Relaxed point defects in SnHg2Se4 (I-4)

Each is one defect in a periodic cell, named by the atoms that it adds and removes. Nearby atoms may have rearranged, and its site needn't be the most stable one. Unless it was free, the lattice is the bulk crystal's, which may come from another functional.

One interstitial Sn atom (Hg16Se32Sn9, charge +3, atomic moments summing to 0.7 μB), relaxed in r2SCAN+rVV10:
57
Lattice="-11.6411 0 0 0 -11.6411 0 -5.8205 -5.8205 11.6232" pbc="T T T"
Se -1.39 -7.405 1.306
Se -4.464 -4.294 1.393
Se -7.531 -1.196 1.549
Se -9.992 -10.51 1.602
Se -4.24 -10.544 1.606
Se -7.501 -7.007 1.598
Se -10.005 -4.687 1.603
Se -1.639 -1.14 1.578
Hg -6.073 -8.955 2.594
Hg -11.452 -2.735 2.555
Sn -2.948 -5.898 2.898
Hg -11.494 -8.921 3.105
Hg -6.062 -2.716 3.145
Se -9.953 -12.925 4.219
Se -4.125 -12.95 4.203
Se -7.602 -10.393 4.238
Se -13.425 -10.331 4.203
Se -9.904 -7.16 4.22
Se -7.646 -4.499 4.226
Se -13.07 -4.281 4.399
Se -4.536 -7.402 4.466
Sn -8.828 -14.528 5.844
Hg -11.694 -11.676 5.794
Hg -5.866 -11.646 5.825
Sn -8.729 -8.774 5.844
Sn -3.007 -14.487 5.894
Sn -14.533 -8.82 5.915
Hg -11.504 -5.996 5.95
Hg -6.092 -5.658 6.001
Se -12.949 -13.392 7.43
Se -7.147 -13.404 7.42
Se -4.559 -9.957 7.444
Se -10.405 -9.924 7.391
Se -10.396 -4.098 7.45
Se -12.971 -7.568 7.482
Se -7.141 -7.607 7.477
Se -4.557 -4.095 7.464
Hg -8.78 -11.653 8.568
Hg -8.763 -5.832 8.643
Hg -14.562 -11.668 8.653
Hg -14.588 -5.824 8.737
Se -7.037 -10.104 9.949
Se -12.856 -15.892 10.027
Se -7.036 -15.873 9.957
Se -16.261 -13.258 9.97
Se -10.504 -13.207 9.969
Se -12.878 -10.064 9.978
Se -16.324 -7.409 10.019
Se -10.49 -7.427 9.969
Hg -8.994 -14.818 11.368
Hg -8.549 -8.522 11.369
Sn -17.377 -11.606 11.52
Hg -14.58 -8.745 11.524
Sn -5.826 -17.408 11.598
Hg -14.609 -14.597 11.566
Sn -11.763 -11.698 11.558
Sn -11.697 -5.894 11.599

Se in place of one Sn atom (Hg16Se33Sn7, charge +1, atomic moments summing to 0.7 μB), relaxed in r2SCAN+rVV10:
56
Lattice="-11.6411 0 0 0 -11.6411 0 -5.8205 -5.8205 11.6232" pbc="T T T"
Sn -11.644 -5.798 0.028
Sn -5.821 -5.835 0.016
Se -0.012 -0.04 0.025
Hg -2.919 -2.904 0.058
Se -10.125 -10.482 1.577
Se -4.211 -10.451 1.598
Se -7.447 -7.036 1.585
Se -1.617 -7.017 1.587
Se -4.224 -4.661 1.64
Se -10.034 -4.595 1.617
Se -7.459 -1.184 1.557
Se -1.727 -1.168 1.738
Hg -5.856 -2.902 2.809
Hg -11.685 -8.697 2.923
Hg -5.814 -8.715 2.864
Hg -11.683 -2.895 2.859
Se -9.952 -12.969 4.223
Se -4.064 -12.991 4.153
Se -7.521 -10.321 4.206
Se -9.918 -7.167 4.22
Se -4.109 -7.147 4.229
Se -13.319 -4.528 4.248
Se -7.544 -4.466 4.215
Se -13.362 -10.295 4.266
Sn -8.722 -14.526 5.825
Hg -11.638 -11.642 5.806
Hg -5.762 -11.64 5.763
Sn -8.708 -8.748 5.827
Hg -11.611 -5.841 5.822
Hg -5.844 -5.814 5.753
Sn -14.521 -2.916 5.806
Sn -14.555 -8.707 5.857
Se -12.928 -13.373 7.428
Se -7.087 -13.365 7.427
Se -10.324 -9.921 7.414
Se -4.528 -9.909 7.444
Se -7.087 -7.545 7.415
Se -10.307 -4.094 7.435
Se -4.529 -4.082 7.375
Se -12.914 -7.558 7.465
Hg -8.732 -5.853 8.64
Hg -14.52 -5.766 8.589
Hg -14.553 -11.656 8.674
Hg -8.697 -11.625 8.674
Se -12.856 -15.863 10.03
Se -16.285 -13.209 10.049
Se -10.413 -13.219 10.024
Se -12.853 -10.072 10.035
Se -16.295 -7.31 10.002
Se -6.923 -15.987 10.106
Se -7.041 -10.025 10.075
Se -10.415 -7.4 10.056
Sn -11.649 -17.452 11.619
Hg -14.581 -14.567 11.59
Hg -8.727 -14.563 11.6
Hg -14.595 -8.727 11.557

Hg in place of one Se atom (Hg17Se31Sn8, charge +2), relaxed in r2SCAN+rVV10:
56
Lattice="-11.6411 0 0 0 -11.6411 0 -5.8205 -5.8205 11.6232" pbc="T T T"
Sn -11.457 -11.637 0.228
Se -1.678 -6.985 1.507
Se -7.387 -1.284 1.538
Se -4.167 -10.477 1.584
Se -7.398 -6.958 1.577
Se -10.013 -4.663 1.607
Se -4.185 -4.57 1.601
Se -1.574 -1.193 1.66
Hg -9.463 -10.951 2.101
Hg -5.738 -8.698 2.697
Hg -11.738 -3.06 2.818
Hg -5.777 -2.968 3
Hg -11.924 -8.335 3.285
Se -7.593 -10.238 4.091
Se -4.094 -12.94 4.2
Se -13.377 -10.28 4.192
Se -4.169 -7.135 4.201
Se -9.922 -7.025 4.2
Se -7.571 -4.473 4.224
Se -10.104 -13.058 4.264
Se -13.417 -4.549 4.27
Sn -2.944 -14.556 5.84
Sn -8.74 -14.538 5.846
Hg -5.84 -11.727 5.764
Hg -11.729 -11.633 5.839
Sn -8.796 -8.698 5.779
Sn -2.988 -8.71 5.816
Hg -5.867 -5.827 5.794
Hg -11.679 -5.744 5.904
Se -12.968 -13.384 7.442
Se -7.151 -13.32 7.428
Se -10.389 -9.892 7.365
Se -4.607 -9.926 7.363
Se -12.987 -7.564 7.42
Se -7.126 -7.598 7.378
Se -4.592 -4.086 7.406
Se -10.287 -4.112 7.485
Hg -14.598 -11.609 8.607
Hg -14.701 -5.894 8.601
Hg -8.775 -11.577 8.676
Hg -8.635 -5.836 8.72
Se -12.899 -15.997 9.983
Se -16.288 -13.225 10.012
Se -10.439 -13.216 10.025
Se -12.843 -10.071 9.965
Se -7.028 -10.045 10.014
Se -10.416 -7.399 10.016
Se -16.316 -7.415 10.102
Se -6.883 -15.974 10.157
Hg -14.242 -14.215 11.28
Hg -8.693 -14.604 11.488
Hg -14.576 -8.812 11.52
Sn -11.579 -11.569 11.602
Sn -5.823 -11.622 11.621
Hg -8.679 -8.672 11.593
Sn -11.605 -5.831 11.617

Hg in place of one Se atom (Hg17Se31Sn8, charge -2), relaxed in r2SCAN+rVV10:
56
Lattice="-11.6411 0 0 0 -11.6411 0 -5.8205 -5.8205 11.6232" pbc="T T T"
Sn -5.912 -11.57 0.006
Sn -5.795 -5.869 0.031
Sn -11.369 -0.1 0.036
Hg -9.29 -8.73 0.427
Se -1.68 -1.188 1.493
Se -4.231 -10.461 1.589
Se -1.594 -7.028 1.555
Se -7.41 -6.948 1.64
Se -4.191 -4.661 1.608
Se -10.071 -4.619 1.568
Se -7.45 -1.275 1.554
Hg -9.689 -10.976 2.254
Hg -11.203 -8.549 2.535
Hg -5.79 -8.672 2.794
Hg -11.731 -2.847 2.755
Hg -5.792 -2.948 2.951
Se -13.142 -10.066 4.046
Se -4.045 -12.957 4.185
Se -9.983 -12.93 4.159
Se -4.115 -7.107 4.223
Se -13.281 -4.521 4.218
Se -7.409 -10.293 4.288
Se -9.81 -7.031 4.342
Se -7.552 -4.38 4.307
Hg -11.738 -11.603 5.68
Sn -14.468 -8.696 5.739
Sn -8.698 -8.734 5.85
Hg -5.896 -5.824 5.778
Sn -14.507 -2.934 5.782
Hg -5.798 -11.799 5.855
Hg -11.612 -5.802 5.867
Sn -8.861 -14.5 5.994
Se -4.399 -9.98 7.279
Se -12.893 -13.351 7.356
Se -10.338 -9.961 7.377
Se -12.94 -7.532 7.427
Se -4.476 -4.108 7.366
Se -7.07 -7.592 7.452
Se -7.057 -13.406 7.562
Se -10.409 -4.233 7.616
Hg -8.763 -11.695 8.644
Hg -14.523 -11.678 8.693
Hg -8.711 -5.904 8.736
Hg -14.601 -5.87 8.75
Se -16.298 -7.613 9.825
Se -6.98 -16.035 10.042
Se -16.321 -13.173 9.989
Se -12.791 -10.125 10.023
Se -7.13 -10.022 10
Se -10.437 -13.289 10.06
Se -10.591 -7.386 10.053
Se -13.244 -15.793 10.333
Hg -8.619 -14.631 11.529
Hg -14.599 -8.779 11.467
Sn -5.889 -11.582 11.574
Hg -8.839 -8.703 11.596

Hg in place of one Se atom (Hg17Se31Sn8, charge -4), loosely relaxed in r2SCAN+rVV10:
56
Lattice="-11.6411 0 0 0 -11.6411 0 -5.8205 -5.8205 11.6232" pbc="T T T"
Sn -5.768 -5.823 0.047
Sn -0.038 -5.84 0.009
Hg -2.927 -2.959 0.003
Sn -11.389 -11.647 0.168
Hg -8.858 -9.042 0.184
Se -7.471 -1.184 1.506
Se -1.738 -1.203 1.529
Se -4.254 -10.422 1.561
Se -1.656 -6.969 1.603
Se -7.427 -6.855 1.618
Se -4.122 -4.715 1.639
Se -10.075 -4.582 1.58
Hg -9.515 -10.754 2.173
Hg -11.467 -8.867 2.605
Hg -5.823 -8.604 2.722
Hg -5.842 -2.959 2.775
Hg -11.716 -2.792 2.792
Se -9.975 -12.752 4.023
Se -4.131 -13.006 4.197
Se -13.518 -10.229 4.215
Se -7.372 -10.233 4.323
Se -4.154 -7.131 4.291
Se -9.897 -7.036 4.326
Se -13.25 -4.495 4.252
Se -7.563 -4.386 4.26
Hg -11.763 -11.576 5.628
Sn -8.727 -8.668 5.828
Hg -5.936 -5.779 5.793
Sn -14.526 -2.918 5.79
Sn -8.883 -14.446 5.864
Hg -5.791 -11.793 5.891
Sn -3.02 -8.767 5.885
Hg -11.617 -5.837 5.944
Se -12.905 -13.324 7.366
Se -10.328 -9.971 7.351
Se -13.007 -7.593 7.435
Se -4.463 -4.127 7.383
Se -7.081 -13.445 7.531
Se -4.571 -10.004 7.496
Se -7.11 -7.565 7.469
Se -10.353 -4.167 7.566
Hg -8.712 -11.677 8.586
Hg -14.566 -11.71 8.75
Hg -8.748 -5.868 8.773
Hg -14.564 -5.847 8.846
Se -12.754 -15.881 9.88
Se -16.32 -7.503 9.885
Se -12.803 -10.11 10.024
Se -7.063 -10.08 10.027
Se -6.989 -16.023 10.066
Se -16.264 -13.257 10.089
Se -10.407 -13.222 10.062
Se -10.502 -7.493 10.065
Hg -8.581 -14.567 11.549
Hg -14.606 -8.746 11.465
Sn -11.659 -5.788 11.552

Hg in place of one Se atom (Hg17Se31Sn8, charge -1, atomic moments summing to 0.7 μB), relaxed in r2SCAN+rVV10:
56
Lattice="-11.6411 0 0 0 -11.6411 0 -5.8205 -5.8205 11.6232" pbc="T T T"
Sn -5.909 -11.546 0.013
Sn -5.788 -5.869 0.019
Sn -11.443 -0.229 0.121
Hg -9.238 -8.684 0.447
Se -4.227 -10.455 1.601
Se -1.577 -7.031 1.574
Se -4.176 -4.654 1.587
Se -10.067 -4.624 1.571
Se -7.423 -1.292 1.557
Se -1.735 -1.246 1.57
Se -7.404 -6.914 1.657
Hg -9.625 -11.056 2.138
Hg -11.189 -8.604 2.503
Hg -5.808 -8.684 2.779
Hg -11.781 -2.959 2.763
Hg -5.746 -2.962 2.958
Se -13.123 -10.072 4.041
Se -10.055 -13.026 4.222
Se -4.052 -12.948 4.208
Se -7.487 -10.291 4.242
Se -4.135 -7.118 4.207
Se -9.829 -7.033 4.317
Se -13.344 -4.554 4.261
Se -7.536 -4.421 4.266
Hg -11.766 -11.592 5.725
Sn -14.454 -8.678 5.726
Hg -5.799 -11.718 5.816
Sn -8.724 -8.72 5.845
Hg -11.605 -5.812 5.849
Hg -5.858 -5.835 5.804
Sn -14.528 -2.928 5.817
Sn -8.758 -14.515 5.915
Se -4.403 -9.941 7.281
Se -12.906 -13.354 7.389
Se -10.358 -9.937 7.383
Se -7.085 -7.581 7.449
Se -12.943 -7.51 7.44
Se -4.516 -4.094 7.397
Se -7.083 -13.365 7.501
Se -10.348 -4.14 7.517
Hg -14.531 -11.655 8.688
Hg -8.796 -11.679 8.657
Hg -14.618 -5.856 8.736
Hg -8.672 -5.822 8.716
Se -16.296 -7.606 9.872
Se -16.299 -13.16 10.012
Se -12.772 -10.113 10.011
Se -7.132 -10.026 9.987
Se -10.564 -7.306 10.016
Se -6.902 -16.053 10.135
Se -10.423 -13.306 10.065
Se -13.261 -15.786 10.343
Hg -8.602 -14.622 11.544
Hg -14.571 -8.8 11.474
Hg -8.866 -8.698 11.55
Sn -5.897 -11.58 11.578

Hg in place of one Sn atom (Hg17Se32Sn7, charge -2), relaxed in r2SCAN+rVV10:
56
Lattice="-11.6411 0 0 0 -11.6411 0 -5.8205 -5.8205 11.6232" pbc="T T T"
Hg -11.638 -11.628 0.034
Hg -8.795 -8.838 0.041
Sn -11.644 -5.817 0.04
Sn -5.818 -5.811 0.023
Hg -2.86 -2.816 0.055
Se -4.213 -10.449 1.602
Se -7.437 -7.001 1.578
Se -1.615 -7.028 1.604
Se -10.019 -4.631 1.63
Se -4.195 -4.648 1.609
Se -7.428 -1.209 1.565
Se -9.923 -10.469 1.716
Se -1.708 -1.172 1.696
Hg -11.558 -8.749 2.725
Hg -11.701 -2.866 2.717
Hg -5.839 -8.721 2.825
Hg -5.805 -2.905 2.823
Se -9.944 -13.001 4.215
Se -13.332 -10.263 4.205
Se -7.515 -10.289 4.246
Se -4.139 -7.169 4.243
Se -9.929 -7.127 4.241
Se -13.35 -4.482 4.234
Se -7.507 -4.46 4.246
Se -4.146 -12.974 4.251
Hg -11.657 -11.649 5.743
Sn -8.745 -14.544 5.843
Hg -5.856 -11.654 5.806
Sn -14.534 -8.731 5.832
Sn -8.727 -8.703 5.831
Hg -11.665 -5.829 5.782
Hg -5.833 -5.828 5.827
Sn -14.554 -2.917 5.824
Se -12.938 -13.355 7.413
Se -7.119 -13.362 7.438
Se -10.333 -9.943 7.388
Se -4.506 -9.946 7.391
Se -12.924 -7.546 7.416
Se -10.355 -4.118 7.392
Se -4.489 -4.118 7.419
Se -7.135 -7.539 7.451
Hg -14.535 -11.625 8.69
Hg -8.742 -11.646 8.689
Hg -14.597 -5.89 8.796
Hg -8.69 -5.743 8.789
Se -12.852 -15.877 10.022
Se -7.011 -15.799 9.955
Se -16.285 -7.47 9.951
Se -10.429 -7.397 10.03
Se -16.233 -13.198 10.069
Se -10.448 -13.21 10.059
Se -12.833 -10.059 10.052
Se -7.053 -10.073 10.067
Hg -8.671 -14.617 11.53
Hg -14.648 -8.697 11.521
Sn -11.64 -17.457 11.617

Hg in place of one Sn atom (Hg17Se32Sn7, charge -1, atomic moments summing to 0.7 μB), relaxed in r2SCAN+rVV10:
56
Lattice="-11.6411 0 0 0 -11.6411 0 -5.8205 -5.8205 11.6232" pbc="T T T"
Sn -5.818 -11.637 -0.001
Sn -11.641 -5.819 0.038
Sn -5.816 -5.81 0.002
Hg -11.654 -11.616 0.053
Hg -8.796 -8.83 0.07
Hg -2.847 -2.82 0.077
Se -4.214 -10.439 1.602
Se -7.431 -6.996 1.579
Se -1.61 -7.038 1.602
Se -10.022 -4.62 1.627
Se -4.195 -4.647 1.604
Se -7.425 -1.217 1.567
Se -9.92 -10.499 1.742
Se -1.708 -1.143 1.727
Hg -11.561 -8.756 2.741
Hg -11.696 -2.86 2.73
Hg -5.83 -8.712 2.837
Hg -5.819 -2.924 2.829
Se -9.937 -12.996 4.223
Se -4.158 -12.982 4.247
Se -13.338 -10.273 4.21
Se -7.519 -10.295 4.235
Se -4.129 -7.155 4.236
Se -9.93 -7.122 4.224
Se -13.352 -4.484 4.221
Se -7.516 -4.48 4.247
Sn -8.743 -14.549 5.841
Hg -5.853 -11.653 5.813
Hg -11.656 -11.65 5.751
Sn -14.539 -8.732 5.829
Sn -8.737 -8.706 5.82
Hg -11.661 -5.825 5.777
Hg -5.827 -5.83 5.831
Sn -14.55 -2.918 5.821
Se -12.939 -13.36 7.417
Se -7.115 -13.368 7.448
Se -10.336 -9.934 7.391
Se -4.517 -9.928 7.408
Se -12.912 -7.552 7.411
Se -7.13 -7.552 7.443
Se -10.366 -4.107 7.396
Se -4.497 -4.11 7.419
Hg -14.542 -11.631 8.675
Hg -8.736 -11.635 8.676
Hg -14.571 -5.882 8.726
Hg -8.713 -5.766 8.723
Se -12.872 -15.88 10.036
Se -7.029 -15.831 9.951
Se -10.441 -13.214 10.044
Se -12.84 -10.055 10.036
Se -16.272 -7.423 9.971
Se -10.409 -7.398 10.047
Se -16.235 -13.218 10.077
Se -7.041 -10.051 10.073
Hg -8.677 -14.613 11.534
Hg -14.634 -8.7 11.526

Sn in place of one Se atom (Hg16Se31Sn9, charge -2), relaxed in r2SCAN+rVV10:
56
Lattice="-11.6411 0 0 0 -11.6411 0 -5.8205 -5.8205 11.6232" pbc="T T T"
Sn -0.021 -5.857 0.017
Sn -5.789 -5.78 0.027
Sn -11.468 -11.562 0.146
Hg -8.83 -8.98 0.141
Se -7.41 -1.253 1.502
Se -1.685 -1.182 1.531
Se -4.246 -10.438 1.579
Se -1.643 -6.988 1.62
Se -7.43 -6.889 1.582
Se -4.113 -4.665 1.603
Se -10.064 -4.594 1.59
Sn -9.55 -10.731 2.099
Hg -11.513 -8.878 2.536
Hg -5.806 -8.605 2.732
Hg -5.777 -2.963 2.816
Hg -11.715 -2.835 2.781
Se -4.139 -12.964 4.208
Se -9.96 -12.929 4.214
Se -13.463 -10.236 4.228
Se -7.557 -4.441 4.199
Se -7.419 -10.204 4.308
Se -9.961 -7.064 4.282
Se -4.135 -7.126 4.265
Se -13.309 -4.463 4.253
Hg -11.756 -11.58 5.703
Sn -2.917 -14.534 5.81
Sn -8.764 -8.64 5.833
Hg -5.899 -5.797 5.769
Sn -8.772 -14.545 5.857
Hg -5.796 -11.723 5.871
Sn -2.975 -8.733 5.87
Hg -11.656 -5.828 5.876
Se -12.947 -13.332 7.403
Se -10.344 -9.942 7.371
Se -12.99 -7.551 7.449
Se -7.126 -7.524 7.449
Se -4.515 -4.106 7.379
Se -7.108 -13.408 7.479
Se -4.572 -9.929 7.469
Se -10.364 -4.093 7.48
Hg -8.742 -11.65 8.626
Hg -14.585 -11.652 8.712
Hg -8.746 -5.805 8.733
Hg -14.591 -5.819 8.778
Se -12.783 -15.868 9.911
Se -16.363 -7.408 9.949
Se -12.835 -10.061 10.021
Se -7.023 -10.099 10.015
Se -10.453 -7.444 10.023
Se -7.023 -15.941 10.06
Se -16.228 -13.245 10.082
Se -10.437 -13.202 10.053
Hg -14.666 -8.743 11.458
Hg -8.665 -14.546 11.571
Hg -8.705 -8.741 11.572
Sn -11.645 -5.795 11.552

Sn in place of one Se atom (Hg16Se31Sn9, charge -1, atomic moments summing to 0.6 μB), relaxed in r2SCAN+rVV10:
56
Lattice="-11.6411 0 0 0 -11.6411 0 -5.8205 -5.8205 11.6232" pbc="T T T"
Sn -11.63 -5.869 0.014
Sn -5.801 -5.767 0.028
Sn -11.449 -11.614 0.114
Hg -8.807 -8.975 0.136
Se -7.515 -1.155 1.489
Se -1.678 -1.178 1.513
Se -4.255 -10.448 1.572
Se -1.558 -7.083 1.616
Se -7.436 -6.888 1.581
Se -10.051 -4.595 1.596
Se -4.178 -4.595 1.61
Sn -9.563 -10.671 2.121
Hg -5.792 -8.596 2.705
Hg -11.725 -2.846 2.757
Hg -11.531 -8.81 2.903
Hg -5.842 -2.918 2.911
Se -9.977 -12.942 4.21
Se -4.133 -12.945 4.187
Se -13.451 -10.291 4.221
Se -4.121 -7.117 4.235
Se -13.324 -4.471 4.218
Se -7.581 -4.465 4.194
Se -7.404 -10.215 4.283
Se -9.91 -7.059 4.281
Hg -11.725 -11.611 5.746
Sn -8.77 -14.545 5.849
Sn -8.731 -8.68 5.843
Sn -2.967 -8.724 5.842
Hg -11.68 -5.808 5.85
Hg -5.88 -5.808 5.765
Sn -2.919 -2.901 5.79
Hg -5.797 -11.737 5.877
Se -12.957 -13.346 7.395
Se -10.341 -9.94 7.374
Se -4.557 -9.93 7.435
Se -12.969 -7.56 7.418
Se -7.124 -7.519 7.446
Se -4.52 -4.105 7.362
Se -7.114 -13.413 7.473
Se -10.365 -4.104 7.456
Hg -8.746 -11.659 8.643
Hg -14.575 -11.645 8.704
Hg -14.585 -5.825 8.739
Hg -8.747 -5.802 8.748
Se -12.808 -15.84 9.887
Se -16.345 -7.429 9.92
Se -12.832 -10.05 10.009
Se -7.028 -10.114 10.033
Se -10.483 -7.421 10.027
Se -6.991 -15.952 10.058
Se -16.195 -13.254 10.081
Se -10.435 -13.201 10.072
Sn -11.679 -17.398 11.54
Hg -14.665 -8.765 11.452
Hg -8.669 -14.58 11.554
Hg -8.726 -8.731 11.561

Sn in place of one Hg atom (Hg15Se32Sn9, charge +2), loosely relaxed in r2SCAN+rVV10:
56
Lattice="-11.6411 0 0 0 -11.6411 0 -5.8205 -5.8205 11.6232" pbc="T T T"
Sn -5.84 -11.648 0.033
Sn -11.573 -5.782 0.001
Sn -5.815 -5.802 0.038
Se -10.077 -10.376 1.633
Se -1.53 -7.122 1.615
Se -7.429 -6.999 1.626
Se -9.999 -4.635 1.64
Se -4.19 -4.64 1.637
Se -7.464 -1.185 1.605
Se -1.632 -1.195 1.607
Se -4.216 -10.486 1.654
Hg -11.642 -2.904 2.846
Sn -11.624 -8.735 2.893
Hg -5.821 -8.727 2.856
Hg -5.827 -2.895 2.875
Se -9.918 -12.984 4.195
Se -4.104 -12.938 4.21
Se -7.533 -10.321 4.206
Se -13.246 -10.24 4.212
Se -10.031 -7.214 4.225
Se -4.113 -7.127 4.193
Se -13.377 -4.468 4.186
Se -7.541 -4.507 4.213
Sn -2.92 -14.531 5.811
Hg -5.849 -11.681 5.779
Sn -2.944 -8.654 5.844
Hg -5.817 -5.805 5.776
Sn -8.721 -2.92 5.814
Hg -11.531 -11.74 5.86
Sn -8.688 -8.796 5.857
Hg -11.784 -5.727 5.861
Se -12.94 -13.367 7.422
Se -7.112 -13.385 7.428
Se -10.345 -9.924 7.426
Se -4.516 -9.937 7.371
Se -12.926 -7.554 7.445
Se -7.11 -7.536 7.411
Se -10.337 -4.108 7.398
Se -4.519 -4.095 7.398
Hg -8.718 -11.662 8.667
Hg -14.538 -11.619 8.665
Hg -14.571 -5.807 8.669
Hg -8.742 -5.828 8.667
Se -12.856 -15.894 10.043
Se -7.022 -15.868 10.017
Se -16.266 -13.212 10.016
Se -12.837 -10.063 10.036
Se -10.454 -7.382 10.038
Se -10.442 -13.202 10.055
Se -7.05 -10.074 10.068
Se -16.252 -7.389 10.061
Hg -8.853 -14.699 11.531
Hg -14.466 -14.43 11.526
Hg -14.536 -8.75 11.601
Hg -8.779 -8.73 11.606
Sn -5.886 -5.846 11.615
